Relaxed crystal structures

YBiIrO5 (P4/nmm), relaxed in r2SCAN+rVV10:
{"group": "P4/nmm", "origin": 2, "cell": {"a": 3.745, "c": 16.487}, "sites": [["Y", "2c", 0.25, 0.25, 0.0781], ["Bi", "2c", 0.25, 0.25, 0.7633], ["Ir", "2c", 0.25, 0.25, 0.4049], ["O", "2a", 0.75, 0.25, 0], ["O", "4f", 0.75, 0.25, 0.1707], ["O", "4f", 0.75, 0.25, 0.4051]]}

YBiIrO5 (P21/c), relaxed in r2SCAN+rVV10:
{"group": "P2_1/c", "cell": {"a": 8.808, "b": 5.784, "c": 7.71, "beta": 100.33}, "sites": [["Ir", "4e", 0.8498, 0.2508, 0.2107], ["Bi", "4e", 0.8053, 0.7694, 0.9635], ["Y", "4e", 0.5498, 0.2691, 0.8758], ["O", "4e", 1.014, 0.4789, 0.3098], ["O", "4e", 0.8247, 0.1492, 0.4546], ["O", "4e", 0.6756, 1.0286, 0.1095], ["O", "4e", 0.7057, 0.5128, 0.2346], ["O", "4e", 0.5673, 0.6575, 0.8956]]}

YBiIrO5 (C2/m), relaxed in r2SCAN+rVV10:
{"group": "C2/m", "cell": {"a": 11.948, "b": 5.789, "c": 8.181, "beta": 129.5}, "sites": [["Ir", "4h", 0, 0.2375, 0.5], ["Y", "4i", 0.8588, 0, 0.0335], ["Bi", "4i", 0.1669, 0.5, 0.2556], ["O", "8j", 0.8002, 0.236, 0.2063], ["O", "4i", 0.0662, 0, 0.3934], ["O", "4i", 0.0563, 0.5, 0.4113], ["O", "4g", 0, 0.2517, 0]]}

YBiIrO5 (P-4m2), relaxed in r2SCAN+rVV10:
{"group": "P-4m2", "cell": {"a": 7.295, "c": 15.765}, "sites": [["Ir", "4j", 0.2512, 0, 0.0792], ["Bi", "4k", 0.2501, 0.5, 0.0854], ["Ir", "4k", 0.2407, 0.5, 0.7599], ["Y", "4j", 0.2388, 0, 0.7565], ["Bi", "4k", 0.2796, 0.5, 0.4049], ["Y", "4j", 0.2346, 0, 0.4108], ["O", "1b", 0.5, 0.5, 0], ["O", "4h", 0.2056, 0.2056, 0], ["O", "2g", 0, 0.5, 0.973], ["O", "2e", 0, 0, 0.1385], ["O", "8l", 0.2911, 0.2074, 0.1598], ["O", "2g", 0, 0.5, 0.1715], ["O", "2f", 0.5, 0.5, 0.1933], ["O", "2g", 0, 0.5, 0.7006], ["O", "8l", 0.2741, 0.2645, 0.3171], ["O", "2e", 0, 0, 0.3276], ["O", "2g", 0, 0.5, 0.367], ["O", "4i", 0.2522, 0.2522, 0.5], ["O", "1d", 0, 0, 0.5]]}

YBiIrO5 (Pmm2), relaxed in r2SCAN+rVV10:
{"group": "Pmm2", "cell": {"a": 7.248, "b": 7.28, "c": 15.921}, "sites": [["Y", "2e", 0.2476, 0, 0], ["Y", "2f", 0.2514, 0.5, 0.3147], ["Y", "2g", 0, 0.2502, 0.1579], ["Y", "2h", 0.5, 0.2468, 0.474], ["Bi", "2e", 0.2335, 0, 0.6362], ["Bi", "2f", 0.2335, 0.5, 0.6427], ["Bi", "2g", 0, 0.2296, 0.8272], ["Bi", "2h", 0.5, 0.2708, 0.8324], ["Ir", "2e", 0.2501, 0, 0.314], ["Ir", "2f", 0.252, 0.5, 0.9994], ["Ir", "2g", 0, 0.2465, 0.4673], ["Ir", "2h", 0.5, 0.2503, 0.1562], ["O", "1a", 0, 0, 0.0844], ["O", "1a", 0, 0, 0.2602], ["O", "1a", 0, 0, 0.5099], ["O", "1a", 0, 0, 0.9243], ["O", "1b", 0, 0.5, 0.0507], ["O", "1b", 0, 0.5, 0.237], ["O", "1b", 0, 0.5, 0.418], ["O", "1b", 0, 0.5, 0.7849], ["O", "1c", 0.5, 0, 0.1009], ["O", "1c", 0.5, 0, 0.3736], ["O", "1c", 0.5, 0, 0.5713], ["O", "1c", 0.5, 0, 0.8951], ["O", "1d", 0.5, 0.5, 0.2112], ["O", "1d", 0.5, 0.5, 0.3993], ["O", "1d", 0.5, 0.5, 0.5887], ["O", "1d", 0.5, 0.5, 0.9594], ["O", "4i", 0.2131, 0.2148, 0.3902], ["O", "4i", 0.2191, 0.2767, 0.5474], ["O", "4i", 0.2229, 0.2869, 0.9164], ["O", "4i", 0.2862, 0.2874, 0.0773], ["O", "4i", 0.2892, 0.213, 0.2353], ["O", "4i", 0.3041, 0.2204, 0.7272]]}

YBiIrO5 (P21/c), relaxed in r2SCAN+rVV10:
{"group": "P2_1/c", "cell": {"a": 9.689, "b": 5.639, "c": 7.595, "beta": 98.51}, "sites": [["Ir", "4e", 0.8716, 0.249, 0.2163], ["Y", "4e", 0.7978, 0.7553, 0.991], ["Bi", "4e", 0.5783, 0.2735, 0.8844], ["O", "4e", 0.0384, 0.4328, 0.3152], ["O", "4e", 0.8477, 0.1316, 0.4614], ["O", "4e", 0.6954, 0.0663, 0.1333], ["O", "4e", 0.7561, 0.5353, 0.2421], ["O", "4e", 0.5701, 0.6627, 0.9117]]}

YBiIrO5 (Pnma), relaxed in r2SCAN+rVV10:
{"group": "Pnma", "cell": {"a": 10.589, "b": 3.795, "c": 11.235}, "sites": [["Bi", "4c", 0.0744, 0.25, 0.2201], ["Y", "4c", 0.1273, 0.25, 0.5777], ["Ir", "4c", 0.1946, 0.25, 0.8931], ["O", "4c", 0.519, 0.25, 0.0976], ["O", "4c", 0.2598, 0.25, 0.0525], ["O", "4c", 0.2885, 0.25, 0.7418], ["O", "4c", 0.5572, 0.25, 0.7309], ["O", "4c", 0.3093, 0.25, 0.4062]]}

YBiIrO5 (P-1), relaxed in r2SCAN+rVV10:
{"group": "P-1", "cell": {"a": 9.22, "b": 6.524, "c": 7.446, "alpha": 89.89, "beta": 78.33, "gamma": 109.04}, "sites": [["Ir", "2i", 0.1579, 0.9319, 0.9613], ["Ir", "2i", 0.1575, 0.9327, 0.4598], ["Y", "2i", 0.4905, 0.7578, 0.8784], ["Y", "2i", 0.4827, 0.7445, 0.3789], ["Bi", "2i", 0.8405, 0.6104, 0.7904], ["Bi", "2i", 0.8594, 0.539, 0.285], ["O", "2i", 0.1959, 0.0428, 0.2007], ["O", "2i", 0.1412, 0.8383, 0.7145], ["O", "2i", 0.0811, 0.1892, 0.9496], ["O", "2i", 0.0815, 0.1903, 0.5096], ["O", "2i", 0.3989, 0.0598, 0.8898], ["O", "2i", 0.3964, 0.0618, 0.4117], ["O", "2i", 0.2159, 0.6546, -0.0267], ["O", "2i", 0.2117, 0.654, 0.4188], ["O", "2i", 0.4017, 0.5047, 0.1545], ["O", "2i", 0.3779, 0.5041, 0.6522]]}

YBiIrO5 (P21/c), relaxed in r2SCAN+rVV10:
{"group": "P2_1/c", "cell": {"a": 8.281, "b": 7.434, "c": 6.79, "beta": 90.16}, "sites": [["Ir", "4e", 0.1653, 0.1095, 0.9267], ["Bi", "4e", 0.1408, 0.6458, 0.9261], ["Y", "4e", 0.4952, 0.1318, 0.2451], ["O", "4e", 0.2058, 0.2589, 0.6845], ["O", "4e", 0.2049, 0.8963, 0.7539], ["O", "4e", 0.4052, 0.1214, 0.9276], ["O", "4e", 0.0918, 0.904, 0.0934], ["O", "4e", 0.3904, 0.6149, 0.9054]]}

YBiIrO5 (P-1), relaxed in r2SCAN+rVV10:
{"group": "P-1", "cell": {"a": 9.249, "b": 7.508, "c": 7.512, "alpha": 59.95, "beta": 78.29, "gamma": 100.43}, "sites": [["Ir", "2i", 0.1599, 0.9337, 0.9928], ["Ir", "2i", 0.1575, 0.9321, 0.4944], ["Y", "2i", 0.4995, 0.7593, -0.007], ["Y", "2i", 0.4806, 0.7462, 0.5079], ["Bi", "2i", 0.8496, 0.5866, 0.993], ["Bi", "2i", 0.8503, 0.5653, 0.5078], ["O", "2i", 0.2014, 0.0339, 0.1823], ["O", "2i", 0.1283, 0.8585, 0.7886], ["O", "2i", 0.0837, 0.1934, 0.8667], ["O", "2i", 0.0859, 0.1936, 0.3964], ["O", "2i", 0.4013, 0.0637, 0.856], ["O", "2i", 0.395, 0.0614, 0.3839], ["O", "2i", 0.2216, 0.6632, 0.1242], ["O", "2i", 0.2127, 0.6561, 0.608], ["O", "2i", 0.3873, 0.4949, 0.4057], ["O", "2i", 0.3928, 0.5102, 0.8983]]}

YBiIrO5 (P-1), relaxed in r2SCAN+rVV10:
{"group": "P-1", "cell": {"a": 9.366, "b": 6.637, "c": 7.366, "alpha": 89.54, "beta": 79.72, "gamma": 110.45}, "sites": [["Ir", "2i", 0.1434, 0.911, 0.9648], ["Ir", "2i", 0.1409, 0.9055, 0.4573], ["Bi", "2i", 0.4629, 0.7326, 0.8881], ["Bi", "2i", 0.481, 0.7485, 0.3845], ["Y", "2i", 0.8376, 0.6425, 0.7906], ["Y", "2i", 0.8838, 0.557, 0.2854], ["O", "2i", 0.1784, 0.0221, 0.2029], ["O", "2i", 0.1029, 0.7883, 0.7212], ["O", "2i", 0.0924, 0.1894, 0.9402], ["O", "2i", 0.0972, 0.1865, 0.5118], ["O", "2i", 0.3665, 0.0234, 0.872], ["O", "2i", 0.3698, 0.0072, 0.4288], ["O", "2i", 0.1786, 0.6249, 0.9957], ["O", "2i", 0.1606, 0.6147, 0.4074], ["O", "2i", 0.4092, 0.5155, 0.1502], ["O", "2i", 0.3664, 0.539, 0.6677]]}

YBiIrO5 (P-1), relaxed in HSE06+D3:
{"group": "P-1", "cell": {"a": 9.127, "b": 6.504, "c": 7.396, "alpha": 89.92, "beta": 78.28, "gamma": 108.81}, "sites": [["Ir", "2i", 0.1585, 0.9333, 0.961], ["Ir", "2i", 0.158, 0.9341, 0.4598], ["Y", "2i", 0.4904, 0.7569, 0.8784], ["Y", "2i", 0.4825, 0.7432, 0.3789], ["Bi", "2i", 0.841, 0.6061, 0.7902], ["Bi", "2i", 0.8585, 0.5357, 0.2853], ["O", "2i", 0.1912, 0.0441, 0.2019], ["O", "2i", 0.1443, 0.8432, 0.7139], ["O", "2i", 0.0788, 0.1902, 0.9498], ["O", "2i", 0.0794, 0.1917, 0.5103], ["O", "2i", 0.3978, 0.0615, 0.8903], ["O", "2i", 0.3954, 0.0633, 0.4116], ["O", "2i", 0.2182, 0.6578, 0.9705], ["O", "2i", 0.2136, 0.6568, 0.4207], ["O", "2i", 0.4018, 0.5046, 0.1547], ["O", "2i", 0.3787, 0.5046, 0.6516]]}
